Relaxed structures from a DFT study of an N vacancy near the interface of Si3N4 on the polar faces of GaN

They can include metastable forms and reference structures, such as a clean host or a free molecule. Learned potentials proposed many of the starting structures, and made any amorphous part.

A periodic cell (Ga75H21N145Si50, charge -2, net moment 1 μB), relaxed in HSE06:
291
Lattice="11.4786 0 0 -0.4415 11.4701 0 -0.2932 -0.2245 23.9293" pbc="T T T"
H 7.137 10.347 0.022
N 10.351 1.04 0.232
N 0.043 6.614 0.536
N 9.197 4.474 0.644
N 0.769 3.551 0.828
N 6.132 4.986 0.773
N 10.575 9.588 0.792
N 4.344 11.1 0.796
N 1.736 0.419 0.892
N 3.868 2.714 0.855
N 3.059 5.764 0.9
N 8.305 7.376 0.932
N 5.271 8.078 0.921
N 2.189 8.846 0.858
N 7.1 2.018 0.971
N 7.412 10.416 0.991
Ga 0.388 1.645 1.333
Ga 9.253 10.953 1.252
Ga 10.918 4.816 1.443
Ga 4.753 6.259 1.44
Ga 1.777 7.015 1.38
Ga 10.145 7.813 1.361
Ga 0.855 10.175 1.408
Ga 6.585 0.316 1.53
Ga 3.405 0.903 1.493
Ga 8.912 2.435 1.491
Ga 5.737 3.184 1.481
Ga 2.577 4.067 1.483
Ga 7.86 5.565 1.462
Ga 3.932 9.35 1.516
Ga 7.01 8.634 1.576
N 0.315 1.712 3.332
N 10.101 7.82 3.324
N 9.215 10.845 3.252
N 3.461 0.947 3.441
N 5.629 3.267 3.425
N 2.532 3.987 3.426
N 10.897 4.794 3.365
N 7.818 5.612 3.38
N 4.782 6.322 3.41
N 1.663 7.074 3.368
N 3.898 9.37 3.435
N 0.813 10.108 3.382
N 6.526 0.229 3.464
N 6.981 8.633 3.48
Ga 9.891 1.283 3.75
Ga 1.643 0.451 3.985
Ga 3.886 2.734 4.049
Ga 0.74 3.479 3.987
Ga 9.025 4.141 3.96
Ga 6.083 5.035 4.034
Ga 2.995 5.792 3.985
Ga -0.09 6.553 4.021
Ga 8.335 7.35 4.019
Ga 2.109 8.848 4.027
Ga 10.523 9.629 3.969
Ga 7.454 10.452 4.01
Ga 7.149 2.076 4.062
Ga 5.218 8.087 4.065
Ga 4.345 11.172 4.081
N 10.063 1.234 5.919
N 10.513 9.644 5.944
N 1.669 0.453 5.972
N 3.872 2.745 6.007
N 0.784 3.508 5.96
N 9.19 4.29 5.978
N 6.092 5.039 5.989
N 3.001 5.801 5.962
N -0.084 6.579 5.978
N 8.324 7.35 5.973
N 5.21 8.097 6.009
N 2.114 8.868 5.984
N 7.435 10.415 5.977
N 4.319 11.154 6.03
N 6.951 1.983 6.056
Ga 6.537 0.202 6.619
Ga 3.421 0.965 6.625
Ga 0.331 1.723 6.585
Ga 8.746 2.489 6.571
Ga 5.639 3.252 6.619
Ga 2.542 4.019 6.597
Ga 10.948 4.782 6.582
Ga 7.868 5.555 6.57
Ga 4.763 6.301 6.602
Ga 1.689 7.079 6.591
Ga 10.085 7.878 6.597
Ga 6.992 8.631 6.577
Ga 3.875 9.368 6.617
Ga 0.789 10.15 6.611
Ga 9.204 10.939 6.576
N 7.859 5.571 8.522
N 1.701 7.087 8.544
N 6.982 8.626 8.533
N 6.529 0.184 8.595
N 3.43 0.965 8.593
N 0.374 1.726 8.595
N 8.746 2.497 8.558
N 5.64 3.247 8.582
N 2.558 4.02 8.569
N 10.979 4.791 8.556
N 4.769 6.292 8.56
N 10.094 7.902 8.559
N 3.876 9.354 8.566
N 0.804 10.146 8.597
N 9.201 10.909 8.569
Ga 9.189 4.299 9.118
Ga -0.069 6.598 9.134
Ga 8.32 7.355 9.121
Ga 5.221 8.083 9.141
Ga 10.073 1.229 9.181
Ga 6.979 1.98 9.175
Ga 3.875 2.751 9.22
Ga 0.814 3.51 9.23
Ga 6.111 5.024 9.164
Ga 2.996 5.799 9.197
Ga 2.117 8.857 9.216
Ga 7.435 10.396 9.185
Ga 4.302 11.139 9.182
Ga 1.687 0.445 9.272
Ga 10.53 9.68 9.267
N 8.337 7.377 11.044
N 10.056 1.242 11.135
N 9.189 4.342 11.056
N 6.132 4.987 11.122
N -0.068 6.635 11.062
N 5.239 8.045 11.086
N 4.268 11.089 11.126
N 6.982 1.961 11.161
N 3.882 2.755 11.183
N 0.82 3.528 11.242
N 2.996 5.803 11.152
N 2.137 8.83 11.181
N 7.423 10.392 11.166
N 1.708 0.427 11.268
N 10.547 9.74 11.319
Ga 10.951 4.866 11.642
Ga 6.47 0.157 11.711
Ga 8.764 2.564 11.686
Ga 7.865 5.621 11.714
Ga 4.788 6.251 11.708
Ga 10.084 7.896 11.728
Ga 6.992 8.585 11.704
Ga 3.922 9.278 11.745
Ga 0.342 1.713 11.843
Ga 5.657 3.216 11.765
Ga 1.665 7.051 11.813
Ga 3.481 0.961 11.863
Ga 2.595 4.053 11.921
Ga 9.123 11 11.85
Ga 0.92 10.104 11.996
H 0.199 1.527 13.39
H 3.76 1.116 13.452
N 8.942 2.95 13.544
N 6.109 0.007 13.552
N 10.795 5.195 13.584
N 8.084 5.769 13.635
N 5.013 6.093 13.606
N 9.992 7.809 13.629
N 6.982 8.271 13.597
N 1.396 7.126 13.741
N 4.058 8.668 13.745
N 2.951 4.276 13.801
N 9.024 -0.001 13.939
N 5.575 3.126 13.873
H -0.015 4.533 14
N 1.577 9.807 13.954
H 6.547 3.377 14.084
Si 9.155 4.567 14.074
Si 8.399 7.409 14.15
H 4.263 9.603 14.125
Si 5.495 7.6 14.195
Si -0.222 6.83 14.26
Si 4.554 4.639 14.357
H 0.463 2.66 14.453
Si 2.384 8.33 14.481
H 9.325 10.975 14.481
Si 5.605 1.334 14.578
Si 6.961 11.182 14.622
Si 8.842 1.715 14.705
N 0.565 3.397 15.154
Si 0.915 10.595 15.245
N 7.263 1.376 15.282
Si 2.185 3.911 15.272
N 1.541 0.802 15.494
N 9.211 4.319 15.741
N 10.691 10.645 15.655
N 3.376 2.742 15.845
N 4.666 0.465 15.903
N 10.115 1.835 15.888
N 5.697 7.647 15.904
N 8.47 7.851 15.856
N 6.594 10.174 15.925
N -0.387 6.78 16.008
N 4.708 4.831 16.086
Si 10.623 3.458 16.165
N 2.809 8.035 16.171
Si -0.084 0.803 16.259
Si 3.033 1.179 16.276
H 9.057 5.107 16.353
N 1.957 5.253 16.404
Si 7.041 8.587 16.438
Si 9.812 7.579 16.894
Si 4.382 7.927 16.901
N 1.3 10.026 16.885
Si 5.28 10.868 16.921
Si 4.543 3.34 16.979
H 6.423 2.047 17.063
Si 3.453 5.393 17.205
Si 0.499 5.75 17.152
Si -0.354 10.2 17.28
N 4.249 9.577 17.514
N 11.077 4.215 17.601
Si 2.517 9.161 17.598
N 5.696 2.355 17.713
H 6.828 6.053 17.839
N 2.598 1.358 17.917
N 10.316 8.914 17.916
N -0.128 0.319 17.971
N 9.414 6.429 18.087
N 4.073 6.697 18.099
N 7.086 8.77 18.148
N 6.842 0.123 18.172
N 3.513 4.001 18.198
H 2.062 0.616 18.338
N 0.616 6.751 18.577
H 8.728 2.156 18.662
Si 7.943 5.995 18.8
Si 2.704 2.724 18.94
Si 7.373 10.365 18.875
Si 10.069 3.894 19.04
N 9.656 2.214 19.066
Si 5.892 1.284 19.158
N 8.367 4.431 19.338
N 2.124 8.844 19.328
Si 10.38 0.697 19.386
Si 10.585 6.514 19.375
N 8.993 10.679 19.452
Si 10.12 9.305 19.62
Si 6.515 8.127 19.72
Si 4.29 6.274 19.825
Si 1.613 7.264 19.936
N 4.995 -0.078 19.955
N 1.345 3.038 19.964
N 3.874 2.267 20.087
N 10.953 4.973 20.058
N 5.434 4.898 20.165
N 7.514 6.864 20.243
N 2.578 5.863 20.263
N 9.908 7.783 20.297
N 4.907 7.922 20.266
N 6.653 9.752 20.312
N 6.423 2.48 20.364
Si 7.125 4.052 20.445
N 2.166 0.321 20.494
Si 1.141 4.655 20.619
N -0.011 9.898 20.561
Si 1.735 10.065 20.573
Si 3.795 0.718 20.811
Si 4.916 3.359 20.764
Si 4.797 9.739 20.809
Si 1.15 1.603 21.038
N 11.018 0.945 21.054
H -0.366 10.727 21.056
N 0.705 7.355 21.534
Si 8.716 7.377 21.466
H 0.154 8.21 21.487
N 3.154 9.892 21.668
Si 7.282 10.104 21.914
N 8.376 0.287 22.057
H 7.568 0.891 22.214
N 7.37 4.311 22.167
N 0.783 4.82 22.317
N 9.564 6.031 22.325
N 8.221 8.753 22.299
N 4.525 3.623 22.412
N 5.543 10.146 22.395
N 4.098 0.938 22.479
Si 9.851 1.208 22.477
N 1.689 2.294 22.529
N 10.137 3.018 22.497
H 5.485 6.098 22.562
Si -0.159 6.224 22.657
Si 8.985 4.389 22.838
Si 0.373 3.337 23.041
Si 5.796 4.709 22.962
Si 4.077 10.831 22.981
Si 3.438 2.397 23.069
H 10.244 9.36 23.703
H 5.013 7.901 23.833
H 1.947 8.625 23.768
H 7.967 7.308 23.854

A periodic cell (Ga150H42N291Si100, charge +3), relaxed in HSE06:
583
Lattice="11.0371 11.4701 0 -11.9201 11.4701 0 -0.2932 -0.2245 23.9293" pbc="T T T"
H -4.298 10.292 0.022
H 7.231 10.322 0.011
N -1.734 12.655 0.326
N 9.721 12.706 0.441
N 0.031 6.627 0.537
N -0.416 18.1 0.531
N -2.73 15.885 0.624
N -2.295 4.408 0.679
Ga -3.151 13.967 0.651
N 0.765 3.567 0.832
N 2.164 8.853 0.829
N -0.942 9.626 0.783
N -7.151 11.105 0.784
N 4.302 11.088 0.767
N 6.55 13.439 0.811
N -8.055 14.185 0.846
N 3.391 14.185 0.824
N 0.305 15.028 0.816
N -5.785 16.449 0.755
N 5.686 16.453 0.754
N 1.724 20.335 0.822
N -1.384 21.112 0.781
N 3.057 5.774 0.885
N -3.179 7.355 0.922
N -6.218 8.079 0.892
N 5.26 8.08 0.888
N -10.228 11.908 0.865
N 1.242 11.894 0.876
N 2.608 17.244 0.88
N -3.616 18.825 0.919
N -4.07 10.404 1.001
N 7.414 10.408 0.999
N -4.808 13.481 1.19
Ga 8.296 13.972 1.242
Ga -1.347 7.82 1.333
Ga -2.253 10.951 1.266
Ga 9.226 10.982 1.306
Ga -0.037 13.146 1.303
Ga 1.343 18.506 1.346
Ga -1.788 19.322 1.335
Ga 0.398 1.684 1.355
Ga -0.532 4.871 1.407
Ga 4.746 6.274 1.411
Ga 1.775 7.026 1.359
Ga 0.84 10.167 1.382
Ga 6.085 11.746 1.44
Ga 2.945 12.373 1.431
Ga 5.249 14.647 1.397
Ga -6.245 14.69 1.445
Ga -0.96 16.357 1.371
Ga -4.075 17.031 1.42
Ga 4.311 17.725 1.405
Ga 0.395 21.658 1.384
Ga 2.571 4.084 1.458
Ga -3.638 5.553 1.45
Ga 6.992 8.626 1.537
Ga -7.565 9.336 1.479
Ga 3.912 9.343 1.483
Ga -5.389 11.709 1.484
Ga -8.544 12.374 1.457
Ga 2.143 15.548 1.452
Ga -4.484 8.6 1.556
N 0.343 1.741 3.334
N -0.528 4.831 3.33
N 1.678 7.092 3.348
N -1.389 7.828 3.301
N -2.293 10.936 3.275
N 9.21 10.937 3.29
N -0.135 13.229 3.307
N 8.346 13.975 3.264
N -0.961 16.296 3.31
N 1.249 18.555 3.336
N -1.826 19.311 3.306
N 2.534 4.013 3.402
N -3.616 5.546 3.372
N 4.809 6.319 3.384
N 6.98 8.625 3.445
N -7.589 9.339 3.401
N 3.895 9.367 3.404
N 0.795 10.121 3.361
N -5.434 11.614 3.43
N 6.081 11.669 3.393
N -8.454 12.416 3.415
N 3.034 12.422 3.389
N 5.199 14.732 3.36
N -6.333 14.758 3.401
N 2.106 15.462 3.398
N -4.071 17.014 3.357
N 4.364 17.78 3.378
N 0.363 21.587 3.359
N -4.486 8.609 3.461
Ga 0.768 3.51 4
Ga -2.282 4.263 3.98
Ga 3.006 5.813 3.982
Ga -0.059 6.584 4.017
Ga -3.143 7.316 4.02
Ga 2.118 8.854 4.024
Ga -0.939 9.575 3.978
Ga -4.045 10.395 4.042
Ga 7.445 10.444 4.003
Ga -10.266 11.918 3.988
Ga 1.286 11.899 3.975
Ga 9.635 12.709 3.99
Ga 6.563 13.469 3.951
Ga 3.459 14.207 4.026
Ga 0.362 14.979 4.014
Ga 5.653 16.494 4.019
Ga 2.581 17.269 3.975
Ga -0.469 18.12 4.016
Ga -3.593 18.875 4.015
Ga 1.663 20.326 4.023
Ga -1.402 21.131 3.977
Ga -6.262 8.066 4.06
Ga 5.211 8.093 4.058
Ga -7.216 11.097 4.082
Ga 4.345 11.156 4.054
Ga -1.573 12.418 4.15
Ga -5.321 13.352 4.098
Ga -8.124 14.214 4.057
Ga -2.628 16.132 4.133
Ga -5.85 16.521 4.057
N -2.274 4.271 5.928
N 3.011 5.802 5.944
N -0.967 9.646 5.929
N 1.229 11.928 5.944
N -4.942 13.448 5.943
N 6.556 13.454 5.922
N 2.568 17.27 5.938
N -3.589 18.805 5.947
N -1.404 21.11 5.931
N -1.396 1.218 5.951
N 0.796 3.507 5.952
N -0.076 6.579 5.959
N -3.146 7.34 5.956
N -6.265 8.091 5.989
N 5.217 8.094 5.987
N 2.119 8.874 5.966
N -4.037 10.406 5.975
N 7.445 10.41 5.951
N -7.154 11.15 6.012
N 4.332 11.157 5.992
N -10.245 11.922 5.958
N -1.835 12.675 5.984
N -8.036 14.208 5.992
N 3.45 14.209 5.971
N 0.354 14.974 5.954
N -2.715 15.746 5.951
N -5.817 16.502 5.978
N 5.663 16.499 5.957
N -0.523 18.041 5.952
N 1.675 20.338 5.966
Ga 0.364 1.728 6.629
Ga -2.726 2.489 6.586
Ga 2.55 4.029 6.618
Ga -0.514 4.783 6.597
Ga -3.605 5.542 6.569
Ga 4.758 6.311 6.616
Ga 1.699 7.083 6.599
Ga -1.387 7.861 6.611
Ga -4.49 8.599 6.594
Ga 6.988 8.633 6.586
Ga -7.602 9.352 6.631
Ga 3.884 9.372 6.617
Ga -10.684 10.147 6.627
Ga 0.802 10.144 6.627
Ga 9.205 10.911 6.614
Ga -5.386 11.634 6.647
Ga 6.11 11.68 6.6
Ga -8.5 12.427 6.645
Ga 3.004 12.433 6.625
Ga -3.177 13.953 6.591
Ga -6.291 14.736 6.64
Ga 5.227 14.709 6.593
Ga 2.142 15.492 6.607
Ga -0.911 16.261 6.636
Ga -4.078 17.048 6.613
Ga 4.334 17.76 6.604
Ga 1.268 18.551 6.601
Ga -1.827 19.35 6.611
Ga -2.286 10.862 6.665
Ga -0.035 13.208 6.67
N -2.728 2.494 8.534
N -0.495 4.788 8.542
N -3.607 5.562 8.5
N -6.7 6.284 8.544
N 1.709 7.085 8.534
N -4.491 8.623 8.527
N 6.99 8.622 8.52
N 3.885 9.353 8.549
N -3.172 13.962 8.52
N 5.217 14.703 8.538
N -4.049 17.032 8.52
N 1.265 18.552 8.534
N -1.82 19.368 8.549
N 0.38 1.725 8.595
N 2.569 4.016 8.565
N 4.78 6.285 8.552
N -1.378 7.903 8.551
N -7.596 9.35 8.559
N -10.671 10.142 8.59
N 0.805 10.145 8.587
N -2.275 10.902 8.591
N 9.206 10.904 8.568
N -5.382 11.659 8.578
N 6.098 11.661 8.556
N -8.483 12.431 8.587
N 2.994 12.431 8.572
N -0.061 13.195 8.608
N -6.263 14.704 8.561
N 2.126 15.484 8.556
N -0.935 16.255 8.556
Ga -2.282 4.296 9.133
Ga -0.062 6.595 9.146
Ga -3.151 7.345 9.132
Ga -2.723 15.767 9.147
Ga -3.592 18.83 9.139
Ga -1.402 1.225 9.198
Ga -5.358 5.011 9.163
Ga 3.002 5.798 9.213
Ga -6.254 8.072 9.154
Ga 5.226 8.082 9.152
Ga -9.356 8.854 9.233
Ga 2.129 8.853 9.226
Ga -4.047 10.383 9.219
Ga 7.436 10.398 9.195
Ga -7.178 11.132 9.2
Ga 4.314 11.137 9.182
Ga -1.843 12.693 9.212
Ga -4.939 13.445 9.209
Ga 6.545 13.446 9.19
Ga -8.042 14.215 9.239
Ga 3.452 14.215 9.221
Ga -5.808 16.489 9.186
Ga 2.566 17.266 9.208
Ga -0.502 18.075 9.156
Ga 0.821 3.51 9.25
Ga -0.934 9.668 9.307
Ga -10.229 11.907 9.292
Ga 1.265 11.901 9.296
Ga 0.395 14.982 9.267
Ga -1.384 21.15 9.293
N -3.139 7.372 11.04
N -3.579 18.841 11.044
N -1.421 1.239 11.133
N -2.284 4.336 11.052
N -5.341 4.978 11.108
N -0.064 6.63 11.06
N -6.237 8.04 11.083
N 5.244 8.04 11.081
N -7.205 11.085 11.126
N 4.276 11.086 11.113
N -1.865 12.71 11.138
N -2.725 15.803 11.057
N -5.783 16.447 11.121
N 2.56 17.268 11.146
N -0.505 18.099 11.065
N 0.825 3.525 11.239
N 3.002 5.798 11.151
N -9.338 8.826 11.181
N 2.143 8.827 11.176
N -4.055 10.389 11.172
N 7.425 10.39 11.158
N -4.931 13.428 11.161
N 6.548 13.428 11.152
N -8.029 14.22 11.182
N 3.45 14.221 11.169
N 0.384 14.994 11.245
N -0.929 9.737 11.323
N -10.212 11.89 11.262
N 1.27 11.89 11.262
N -1.373 21.207 11.316
Ga -2.709 2.561 11.701
Ga -0.523 4.862 11.659
Ga -3.611 5.615 11.722
Ga -6.683 6.243 11.712
Ga 4.791 6.248 11.719
Ga -1.392 7.888 11.742
Ga -4.485 8.576 11.716
Ga 6.995 8.584 11.713
Ga -5.451 11.622 11.731
Ga 6.032 11.625 11.719
Ga -3.151 14.03 11.712
Ga -0.962 16.333 11.666
Ga -4.053 17.089 11.73
Ga -1.832 19.364 11.741
Ga 1.669 7.048 11.822
Ga -7.553 9.271 11.761
Ga 3.928 9.276 11.755
Ga -6.261 14.68 11.793
Ga 5.222 14.68 11.778
Ga 1.232 18.516 11.825
Ga 0.345 1.708 11.851
Ga 2.599 4.049 11.934
Ga -2.355 10.996 11.883
Ga 9.122 11 11.873
Ga -8.443 12.425 11.876
Ga 3.045 12.426 11.867
Ga -0.092 13.175 11.854
Ga 2.167 15.518 11.931
Ga -10.555 10.099 12.014
Ga 0.93 10.095 12.014
H 0.206 1.515 13.394
H 3.282 12.574 13.445
H -0.242 12.98 13.394
N -2.53 2.947 13.549
H -8.205 12.57 13.453
N -0.681 5.191 13.589
N -3.394 5.766 13.633
N -6.459 6.09 13.602
N 5.02 6.087 13.608
N -1.484 7.807 13.634
N -4.495 8.27 13.6
N 6.986 8.268 13.597
N -5.809 11.486 13.562
N 5.672 11.482 13.551
N -2.974 14.419 13.554
N -1.121 16.662 13.592
N -3.832 17.237 13.638
N -1.923 19.279 13.633
N 1.398 7.123 13.741
N -7.421 8.67 13.745
N 4.063 8.666 13.741
N 0.959 18.595 13.743
N 2.953 4.272 13.806
N 2.517 15.744 13.801
N 1.582 9.805 13.947
N -2.888 11.464 13.937
N 8.592 11.464 13.934
N -6.339 14.593 13.88
N 5.143 14.593 13.87
H -0.015 4.528 14.011
N -9.912 9.809 13.958
H -0.453 16.001 14.015
Si -2.322 4.566 14.082
H -7.214 9.603 14.132
H 4.267 9.599 14.128
H 6.114 14.848 14.083
H -5.37 14.851 14.096
Si -2.762 16.038 14.087
Si -3.079 7.404 14.154
Si -5.983 7.598 14.197
Si 5.5 7.596 14.198
Si -3.517 18.879 14.154
Si -0.22 6.827 14.267
Si -0.659 18.301 14.267
Si -7.366 16.109 14.367
Si 4.121 16.108 14.361
H 0.458 2.656 14.469
Si 2.389 8.326 14.48
H -2.147 10.971 14.486
H 9.33 10.971 14.486
H 0.028 14.128 14.46
Si 1.941 19.803 14.485
Si -4.511 11.177 14.627
Si 6.969 11.176 14.62
Si -6.297 12.809 14.601
Si 5.183 12.806 14.59
Si -3.07 13.184 14.717
Si 8.408 13.184 14.714
N 0.56 3.398 15.162
Si 0.921 10.595 15.238
N 0.128 14.867 15.157
Si 2.181 3.907 15.278
Si -10.573 10.599 15.252
N -4.645 12.84 15.298
N 6.831 12.839 15.289
Si 1.75 15.379 15.274
N -10.386 12.275 15.509
N 1.107 12.272 15.491
N -0.783 10.646 15.65
N -2.269 4.32 15.747
N -1.238 22.121 15.675
N 2.944 14.214 15.848
N -2.705 15.787 15.751
N -1.368 1.836 15.91
N -5.785 7.643 15.907
N 5.702 7.64 15.907
N -3.01 7.845 15.859
N -4.883 10.169 15.929
N 6.597 10.169 15.923
N -7.25 11.941 15.911
N 4.233 11.936 15.902
N -1.799 13.304 15.899
N -8.544 14.212 15.855
N -3.445 19.322 15.857
N -0.388 6.776 16.015
N -0.824 18.253 16.014
N -7.212 16.3 16.096
N 4.276 16.303 16.089
Si -0.859 3.46 16.176
N -8.671 8.041 16.174
N 2.815 8.033 16.169
Si -1.29 14.927 16.169
Si -0.087 0.807 16.279
Si -0.513 12.273 16.251
Si -8.889 12.649 16.283
Si 2.601 12.65 16.271
H -2.437 5.105 16.36
N 1.954 5.25 16.409
Si -4.439 8.58 16.436
Si 7.044 8.584 16.435
H -2.862 16.575 16.363
N 1.521 16.721 16.406
Si -1.669 7.574 16.894
Si -7.098 7.929 16.902
Si 4.387 7.925 16.899
N -10.183 10.03 16.893
N 1.303 10.025 16.879
Si -6.201 10.862 16.914
Si 5.283 10.863 16.913
Si -2.106 19.053 16.894
Si -7.381 14.812 16.989
Si 4.112 14.811 16.982
H -5.497 13.527 17.075
H 5.987 13.515 17.06
Si 0.063 17.221 17.15
Si 3.448 5.393 17.206
Si 0.496 5.746 17.156
Si 3.018 16.864 17.202
Si -0.35 10.191 17.269
Si -0.797 21.67 17.292
N -7.228 9.578 17.524
N 4.256 9.575 17.519
N -0.407 4.213 17.618
Si -8.961 9.168 17.594
Si 2.522 9.161 17.587
N -0.84 15.685 17.609
N -6.223 13.831 17.729
N 5.264 13.822 17.716
H -5.108 17.521 17.845
H -4.669 6.063 17.867
N -1.162 8.912 17.92
N -9.322 12.823 17.931
N 2.165 12.827 17.917
N -1.606 20.384 17.932
N -0.134 0.315 18.002
N -0.561 11.783 17.968
N -2.073 6.435 18.098
N 4.072 6.696 18.102
N 7.094 8.764 18.15
N -2.512 17.901 18.087
N 3.628 18.171 18.104
N 3.509 4.005 18.213
N -4.391 8.765 18.151
N -5.074 11.588 18.171
N 6.419 11.585 18.168
N 3.082 15.476 18.205
H -9.887 12.09 18.33
H 1.622 12.084 18.328
N 0.611 6.745 18.589
H -3.15 13.615 18.594
H 8.321 13.613 18.647
N 0.171 18.215 18.587
Si -3.541 6.001 18.811
Si -3.982 17.467 18.792
Si -4.102 10.359 18.862
Si 7.381 10.358 18.872
Si -9.235 14.197 18.939
Si 2.253 14.201 18.924
Si -1.849 15.364 19.035
N -1.822 2.211 19.124
Si -1.411 3.894 19.054
Si -6.02 12.74 19.142
Si 5.484 12.744 19.144
N -2.269 13.678 19.096
N -3.114 4.435 19.349
N 2.123 8.844 19.323
N -9.358 8.851 19.335
N -3.558 15.899 19.335
Si -1.104 0.688 19.414
Si -0.902 6.515 19.378
Si -1.54 12.153 19.354
Si -1.345 17.986 19.368
N -2.487 10.677 19.46
N 8.989 10.674 19.497
Si -1.355 9.301 19.614
Si -1.798 20.774 19.628
Si -4.968 8.129 19.713
Si 6.509 8.124 19.709
Si 4.28 6.278 19.816
Si 3.845 17.749 19.82
Si 1.614 7.266 19.93
N 0.877 14.511 19.948
Si 1.173 18.74 19.927
N 1.323 3.031 19.978
N -6.93 11.394 19.962
N 4.558 11.404 19.951
N -0.538 4.979 20.083
N -8.081 13.751 20.114
N 3.374 13.766 20.127
N -0.986 16.448 20.074
N -6.48 16.36 20.187
N 4.995 16.38 20.184
N -4.414 18.33 20.247
N 2.575 5.862 20.274
N -3.97 6.875 20.264
N -1.571 7.786 20.315
N -6.574 7.93 20.27
N 4.906 7.92 20.269
N -4.827 9.761 20.311
N 6.651 9.75 20.312
N 2.129 17.334 20.27
N -2.011 19.251 20.31
Si -4.36 4.045 20.436
N -5.498 13.926 20.382
N 5.962 13.952 20.361
Si -4.812 15.514 20.411
N -9.768 11.79 20.517
N 1.719 11.787 20.487
Si 1.138 4.662 20.61
N -0.011 9.893 20.566
Si -9.753 10.064 20.575
Si 1.733 10.061 20.557
Si 0.699 16.136 20.589
N -0.458 21.362 20.589
Si 4.462 14.836 20.748
Si -6.688 9.732 20.795
Si 4.796 9.739 20.792
Si -8.135 12.195 20.802
Si 3.35 12.2 20.79
Si -7.011 14.82 20.761
Si 0.723 13.08 21.011
N -0.477 0.94 21.138
Si 1.142 1.603 21.055
H -0.367 10.704 21.078
N -0.898 12.421 21.065
H -0.817 22.174 21.104
Si -3.224 18.867 21.449
Si -2.773 7.397 21.469
N 0.704 7.366 21.547
H 0.156 8.223 21.49
N 0.266 18.839 21.549
H -0.28 19.699 21.496
N -8.328 9.887 21.676
N 3.152 9.886 21.658
H -4.294 12.416 21.69
Si -4.212 10.102 21.904
Si 7.271 10.096 21.907
N -3.555 11.801 22.05
N 7.936 11.752 22.147
N -4.11 4.304 22.174
N -4.554 15.761 22.166
N 0.785 4.832 22.323
N 8.208 8.746 22.328
N -3.251 8.779 22.334
N 0.329 16.296 22.309
N -2.363 17.518 22.342
N -1.93 6.04 22.364
N -5.934 10.146 22.404
N 5.542 10.145 22.398
Si -2.08 12.717 22.355
N -7.388 15.093 22.421
N 4.08 15.104 22.409
Si -1.665 1.261 22.492
N 1.688 2.302 22.547
N -1.35 3.037 22.525
H 7.128 12.302 22.456
N -7.824 12.411 22.482
N 3.637 12.404 22.471
N 1.232 13.762 22.523
N -1.822 14.496 22.496
H -5.987 6.123 22.565
H 5.5 6.133 22.566
Si -0.162 6.236 22.63
Si -0.596 17.713 22.62
Si -2.505 4.403 22.83
Si -2.937 15.913 22.759
Si -7.414 10.825 22.948
Si 4.061 10.823 22.941
Si -6.138 16.2 22.919
Si 5.349 16.193 22.927
Si 0.383 3.356 23.036
Si -8.491 13.872 23.045
Si 2.996 13.875 23.028
Si -0.051 14.817 23.015
H 1.924 8.629 23.738
H -1.303 9.374 23.693
H 1.484 20.115 23.731
H -1.75 20.873 23.691
H -3.525 7.28 23.842
H -6.468 7.903 23.803
H 4.999 7.912 23.799
H -3.957 18.773 23.839
